Relaxed structures: R-3m Ba2PCl(10-14) on Fd-3m Si(110)

3 cells of Ba2PCl(10-14) on 6 of Si(110), with [20-2-1] along [1-1-1]; the film is strained by +2.5% and −4.5% in the plane and +0.6% along its normal. The learned potential PET-MAD placed the film on the substrate, for up to three pairs of terminations. DFT then relaxed up to 6 Å on each side of the interface, with the rest of the substrate held and the rest of the film rigid, and the same atoms of each slab alone.

The interface (42 Ba, 21 Cl, 12 H, 21 P and 144 Si atoms), relaxed in r2SCAN+rVV10:
240
Lattice="7.6806 5.431 0 -7.6806 10.862 0 0 0 60.48" pbc="T T F"
H 0.008 2.223 7.775
H -1.909 4.58 7.775
H 1.932 4.58 7.775
H 5.772 4.58 7.775
H -3.832 7.654 7.775
H 0.008 7.654 7.775
H 3.848 7.654 7.775
H -5.749 10.012 7.775
H -1.909 10.011 7.775
H 1.932 10.011 7.775
H -3.832 13.085 7.775
H 0.008 13.085 7.775
Si 0.008 1.355 8.991
Si -1.913 5.451 8.99
Si 1.927 5.451 8.99
Si 5.768 5.451 8.99
Si -3.832 6.786 8.991
Si 0.008 6.786 8.991
Si 3.849 6.786 8.991
Si -5.753 10.882 8.99
Si -1.913 10.882 8.99
Si 1.928 10.882 8.99
Si -3.832 12.217 8.991
Si 0.008 12.217 8.991
Si 0.006 2.723 10.891
Si 3.846 2.723 10.891
Si -1.913 4.077 10.889
Si 1.927 4.077 10.889
Si 5.767 4.077 10.889
Si -3.834 8.154 10.891
Si 0.006 8.154 10.891
Si 3.846 8.154 10.891
Si -5.754 9.508 10.889
Si -1.914 9.508 10.889
Si 1.927 9.508 10.889
Si 0.006 13.585 10.891
Si 0.004 1.359 12.803
Si -1.918 5.435 12.805
Si 1.922 5.435 12.805
Si 5.763 5.435 12.805
Si -3.836 6.79 12.803
Si 0.004 6.79 12.803
Si 3.844 6.79 12.803
Si -5.758 10.866 12.805
Si -1.918 10.866 12.805
Si 1.922 10.866 12.805
Si -3.836 12.221 12.803
Si 0.004 12.221 12.803
Si 0 2.716 14.718
Si 3.84 2.716 14.718
Si -1.92 4.073 14.718
Si 1.92 4.073 14.718
Si 5.76 4.073 14.718
Si -3.84 8.147 14.718
Si 0 8.146 14.718
Si 3.84 8.146 14.718
Si -5.76 9.504 14.718
Si -1.92 9.504 14.718
Si 1.92 9.504 14.718
Si 0 13.578 14.718
Si 0 1.358 16.638
Si -1.92 5.431 16.638
Si 1.92 5.431 16.638
Si 5.76 5.431 16.638
Si -3.84 6.789 16.638
Si 0 6.789 16.638
Si 3.84 6.789 16.638
Si -5.76 10.862 16.638
Si -1.92 10.862 16.638
Si 1.92 10.862 16.638
Si -3.84 12.22 16.638
Si 0 12.22 16.638
Si 0 2.716 18.558
Si 3.84 2.715 18.558
Si -1.92 4.073 18.558
Si 1.92 4.073 18.558
Si 5.76 4.073 18.558
Si -3.84 8.147 18.558
Si 0 8.146 18.558
Si 3.84 8.146 18.558
Si -5.76 9.504 18.558
Si -1.92 9.504 18.558
Si 1.92 9.504 18.558
Si 0 13.578 18.558
Si 0 1.358 20.478
Si -1.92 5.431 20.478
Si 1.92 5.431 20.478
Si 5.76 5.431 20.478
Si -3.84 6.789 20.478
Si 0 6.789 20.478
Si 3.84 6.789 20.478
Si -5.76 10.862 20.478
Si -1.92 10.862 20.478
Si 1.92 10.862 20.478
Si -3.84 12.22 20.478
Si 0 12.22 20.478
Si 0 2.716 22.398
Si 3.84 2.715 22.398
Si -1.92 4.073 22.398
Si 1.92 4.073 22.398
Si 5.76 4.073 22.398
Si -3.84 8.147 22.398
Si 0 8.146 22.398
Si 3.84 8.146 22.398
Si -5.76 9.504 22.398
Si -1.92 9.504 22.398
Si 1.92 9.504 22.398
Si 0 13.578 22.398
Si 0 1.358 24.319
Si -1.92 5.431 24.319
Si 1.92 5.431 24.319
Si 5.76 5.431 24.319
Si -3.84 6.789 24.319
Si 0 6.789 24.319
Si 3.84 6.789 24.319
Si -5.76 10.862 24.319
Si -1.92 10.862 24.319
Si 1.92 10.862 24.319
Si -3.84 12.22 24.319
Si 0 12.22 24.319
Si -1.912 4.082 26.233
Si -3.848 8.168 26.198
Si 0.003 8.157 26.189
Si -5.775 9.503 26.209
Si -1.921 9.495 26.221
Si 1.96 9.45 26.204
Si -0.055 13.638 26.206
Si -0.008 2.708 26.263
Si 1.928 4.078 26.298
Si 5.699 4.13 26.331
Si 3.893 8.107 26.313
Si -3.834 13.552 26.27
Si 1.947 10.964 27.963
Si -0.018 12.188 28.028
Si -1.971 5.46 28.119
Si -0.04 6.801 28.111
Si -3.831 6.869 28.122
Si -5.758 10.844 28.114
Si -0.024 1.27 28.152
Si 1.963 5.589 28.196
Si -1.863 10.755 28.192
Si -3.812 12.165 28.186
Si 5.756 5.358 28.429
Si 3.865 6.913 28.415
Si -0.223 8.617 29.535
Si 1.979 3.771 29.593
Si -0.064 2.873 29.821
Si -5.736 9.556 30.026
Si 1.675 9.906 30.017
Si 0.216 13.335 30.022
Si -1.933 4.282 30.117
Si -3.93 8.08 30.099
Si -3.844 13.382 30.183
Si 3.67 8.468 30.336
Si -2.148 9.561 30.284
Si -1.81 14.645 30.361
P 0.882 11.545 31.539
Ba -3.511 5.754 32.428
P 3.404 7.891 32.541
P 6.036 4.321 32.601
Ba -1.09 2.028 32.654
Ba -2.374 11.91 32.692
Ba 2.835 4.664 32.767
Ba 0.211 8.476 32.843
Ba -6.162 9.043 32.918
Cl -0.353 5.313 33.278
Cl -5.717 12.226 33.369
Cl -3.05 8.701 33.496
Ba 5.987 4.297 35.778
Ba 3.462 7.908 35.759
Cl -0.939 2.125 36.12
P 2.971 4.863 36.091
Cl -3.495 5.709 36.14
P 0.453 8.556 36.1
P -2.071 12.111 36.084
Ba 0.922 11.554 36.164
Ba 2.467 1.773 36.326
Ba -0.114 5.409 36.316
Cl -6.059 9.343 36.275
Ba -2.649 9.038 36.401
Ba 2.848 4.786 39.352
Ba 0.288 8.406 39.352
Ba -2.273 12.027 39.352
P 2.339 1.691 39.461
Cl 6.176 4.409 39.462
P -0.221 5.311 39.461
Cl 3.616 8.029 39.462
P -2.782 8.932 39.461
Cl 1.056 11.65 39.462
Ba -0.733 2.217 39.567
Ba -3.293 5.838 39.567
Ba -5.854 9.459 39.567
Ba 2.159 1.583 42.634
Ba -0.401 5.204 42.634
Ba -2.962 8.825 42.634
P -0.91 2.109 42.743
Cl 2.927 4.827 42.744
P -3.47 5.73 42.743
Cl 0.367 8.447 42.744
P -6.031 9.35 42.743
Cl -2.193 12.068 42.744
Ba 6.259 4.446 42.849
Ba 3.698 8.067 42.849
Ba 1.138 11.687 42.849
Ba -1.09 2.001 45.917
Ba -3.65 5.622 45.917
Ba -6.21 9.243 45.917
Cl 2.238 1.624 46.026
P 6.082 4.337 46.025
Cl -0.322 5.245 46.026
P 3.522 7.958 46.025
Cl -2.882 8.865 46.026
P 0.961 11.579 46.025
Ba 3.01 4.864 46.132
Ba 0.449 8.485 46.132
Ba -2.111 12.105 46.132
Ba 5.935 4.226 49.196
Ba 3.375 7.847 49.196
Ba 0.815 11.467 49.196
P 2.859 4.769 49.318
P 0.299 8.39 49.318
P -2.261 12.01 49.318
Ba 2.341 1.689 49.402
Cl -0.985 2.056 49.356
Ba -0.219 5.31 49.402
Cl -3.545 5.677 49.356
Ba -2.78 8.931 49.402
Cl -6.105 9.297 49.356
Ba 2.706 4.662 52.444
Ba 0.146 8.282 52.444
Ba -2.414 11.903 52.444
P 2.174 1.57 52.505
Cl 6.096 4.347 52.529
P -0.386 5.19 52.505
Cl 3.536 7.967 52.529
P -2.946 8.811 52.505
Cl 0.976 11.588 52.529
Ba -0.792 2.187 52.65
Ba -3.353 5.807 52.65
Ba -5.913 9.428 52.65

The strained slab of R-3m Ba2PCl(10-14) alone (42 Ba, 21 Cl and 21 P atoms), relaxed in r2SCAN+rVV10:
84
Lattice="7.6806 5.431 0 -7.6806 10.862 0 0 0 33.6" pbc="T T F"
Ba -1.012 2.002 6.918
Ba -3.573 5.623 6.917
Ba -6.133 9.244 6.919
Cl 2.319 1.643 7.03
Cl -0.242 5.264 7.03
Cl -2.802 8.885 7.03
P 6.256 4.426 7.055
Ba 3.161 4.953 7.092
P 3.695 8.047 7.054
Ba 0.6 8.574 7.092
P 1.135 11.667 7.054
Ba -1.96 12.195 7.092
Cl -0.838 2.126 10.193
Ba 6.075 4.3 10.164
P 2.994 4.837 10.241
Cl -3.398 5.747 10.192
Ba 3.515 7.92 10.163
P 0.434 8.457 10.241
Cl -5.959 9.367 10.193
Ba 0.954 11.541 10.163
P -2.126 12.078 10.241
Ba 2.478 1.756 10.34
Ba -0.083 5.377 10.34
Ba -2.643 8.998 10.34
Ba 2.838 4.739 13.415
Ba 0.277 8.359 13.415
Ba -2.283 11.98 13.415
Cl 6.166 4.361 13.524
P -0.231 5.264 13.523
Cl 3.606 7.982 13.524
P -2.792 8.885 13.523
Cl 1.045 11.603 13.524
P -5.352 12.506 13.523
Ba -0.743 2.17 13.63
Ba -3.304 5.791 13.63
Ba -5.864 9.412 13.63
Ba 2.149 1.536 16.697
Ba -0.411 5.157 16.697
Ba -2.972 8.777 16.697
P -0.92 2.062 16.805
Cl 2.917 4.779 16.806
P -3.481 5.683 16.805
Cl 0.357 8.4 16.806
P -6.041 9.303 16.805
Cl -2.204 12.021 16.806
Ba 3.688 8.02 16.912
Ba 1.128 11.64 16.912
Ba -1.432 15.261 16.912
Ba -1.1 1.954 19.979
Ba -3.66 5.575 19.979
Ba -6.221 9.196 19.979
Cl 2.228 1.577 20.089
Cl -0.332 5.198 20.089
P 3.511 7.911 20.087
Cl -2.892 8.818 20.089
P 0.951 11.532 20.087
P -1.609 15.152 20.087
Ba 3 4.817 20.194
Ba 0.439 8.438 20.194
Ba -2.121 12.058 20.194
Ba 3.365 7.799 23.259
Ba 0.804 11.42 23.259
Ba -1.756 15.041 23.259
Cl -0.995 2.009 23.418
P 2.849 4.722 23.381
Cl -3.555 5.63 23.418
P 0.289 8.343 23.381
Cl -6.115 9.25 23.418
P -2.271 11.963 23.381
Ba -0.23 5.263 23.464
Ba -2.79 8.884 23.464
Ba -5.35 12.504 23.464
Ba 2.696 4.614 26.506
Ba 0.136 8.235 26.506
Ba -2.424 11.856 26.506
P -0.396 5.143 26.567
Cl 3.526 7.92 26.591
P -2.956 8.764 26.567
Cl 0.966 11.541 26.591
P -5.516 12.385 26.567
Cl -1.595 15.162 26.591
Ba -0.802 2.139 26.713
Ba -3.363 5.76 26.713
Ba -5.923 9.381 26.713
